Relaxed surfaces of NaMgCs13Ge16 (P21/c)

Miller indices refer to the conventional cell with roughly a = 13.7 Å, b = 13.7 Å, c = 13.7 Å, beta = 90.3°. A slab's termination, or an adsorbate's site, needn't be the most stable one. Unless it was free, the lattice is the bulk crystal's, which may come from another functional.

A (100) slab (26 Cs, 32 Ge, 2 Mg and 2 Na atoms), relaxed in r2SCAN with the first 28 atoms held:
62
Lattice="13.7034 0 0 0 13.7065 0 0 0 31.111" pbc="T T F"
Na 0 0 12.589
Cs 6.852 0 12.589
Cs 0 6.853 12.589
Na 6.852 6.853 12.589
Ge 1.132 2.73 13.223
Ge 7.983 4.123 13.223
Cs 9.315 9.955 13.286
Cs 2.463 10.605 13.286
Ge 2.836 0.766 13.503
Ge 9.688 6.087 13.503
Cs 10.618 0.669 15.143
Cs 3.766 6.184 15.143
Ge 0.858 1.028 15.182
Ge 2.771 2.672 15.163
Ge 9.623 4.181 15.163
Ge 7.71 5.825 15.182
Cs 6.223 9.269 15.969
Cs 13.075 11.29 15.969
Cs 6.323 2.633 16.257
Cs 13.174 4.22 16.257
Ge 0.567 7.755 16.772
Ge 7.419 12.804 16.772
Ge 2.53 9.329 16.863
Ge 9.381 11.231 16.863
Cs 10.404 7.486 16.988
Cs 3.553 13.074 16.988
Ge 2.599 7.355 18.412
Ge 9.451 13.205 18.412
Cs 10.661 0.468 8.038
Cs 3.809 6.386 8.038
Cs 0.549 9.478 8.846
Cs 7.401 11.082 8.846
Ge 4.148 9.692 9.825
Ge 10.999 10.868 9.825
Ge 6.09 8.028 9.942
Ge 12.941 12.531 9.942
Cs 9.62 7.191 9.967
Cs 2.768 13.369 9.967
Ge 4.023 7.743 11.482
Ge 10.875 12.816 11.482
Ge 5.702 9.699 11.862
Ge 12.554 10.861 11.862
Cs 11.271 3.016 11.951
Cs 4.419 3.837 11.951
Ge 0.954 9.446 18.778
Ge 7.806 11.114 18.778
Cs 9.552 3.173 19.012
Cs 2.7 3.68 19.012
Mg 0.107 6.956 19.501
Mg 6.959 13.604 19.501
Ge 6.009 2.439 19.998
Ge 12.861 4.415 19.998
Ge 4.32 0.488 20.371
Ge 11.172 6.366 20.371
Cs 11.122 10.187 20.384
Cs 4.271 10.372 20.384
Ge 6.252 0.567 22.075
Ge 4.621 2.437 22.057
Ge 11.473 4.416 22.057
Ge 13.104 6.286 22.075
Cs 1.058 3.024 22.936
Cs 7.91 3.829 22.936

A (100) slab (26 Cs, 32 Ge, 2 Mg and 2 Na atoms), relaxed in r2SCAN with the first 28 atoms held:
62
Lattice="13.7034 0 0 0 13.7065 0 0 0 31.111" pbc="T T F"
Na 0 0 12.589
Cs 6.852 0 12.589
Cs 0 6.853 12.589
Na 6.852 6.853 12.589
Ge 1.132 2.73 13.223
Ge 7.983 4.123 13.223
Cs 9.315 9.955 13.286
Cs 2.463 10.605 13.286
Ge 2.836 0.766 13.503
Ge 9.688 6.087 13.503
Cs 10.618 0.669 15.143
Cs 3.766 6.184 15.143
Ge 0.858 1.028 15.182
Ge 2.771 2.672 15.163
Ge 9.623 4.181 15.163
Ge 7.71 5.825 15.182
Cs 6.223 9.269 15.969
Cs 13.075 11.29 15.969
Cs 6.323 2.633 16.257
Cs 13.174 4.22 16.257
Ge 0.567 7.755 16.772
Ge 7.419 12.804 16.772
Ge 2.53 9.329 16.863
Ge 9.381 11.231 16.863
Cs 10.404 7.486 16.988
Cs 3.553 13.074 16.988
Ge 2.599 7.355 18.412
Ge 9.451 13.205 18.412
Cs 10.625 0.477 8.056
Cs 3.773 6.377 8.056
Cs 0.531 9.49 8.838
Cs 7.383 11.069 8.838
Ge 4.133 9.683 9.838
Ge 10.985 10.877 9.838
Ge 6.072 8.016 9.944
Ge 12.924 12.543 9.944
Cs 9.612 7.19 9.963
Cs 2.76 13.37 9.963
Ge 4.016 7.736 11.497
Ge 10.868 12.823 11.497
Cs 11.274 3.019 11.947
Cs 4.422 3.835 11.947
Ge 5.699 9.691 11.866
Ge 12.551 10.869 11.866
Ge 0.953 9.448 18.776
Ge 7.805 11.111 18.776
Cs 9.557 3.189 18.997
Cs 2.705 3.664 18.997
Mg 0.112 6.961 19.507
Mg 6.963 13.599 19.507
Ge 6.028 2.426 20.034
Ge 12.88 4.428 20.034
Ge 4.319 0.48 20.352
Ge 11.17 6.373 20.352
Cs 11.122 10.191 20.383
Cs 4.271 10.369 20.383
Ge 6.213 0.52 22.09
Ge 4.602 2.411 22.062
Ge 11.453 4.443 22.062
Ge 13.065 6.333 22.09
Cs 1.075 3.139 23.011
Cs 7.927 3.714 23.011
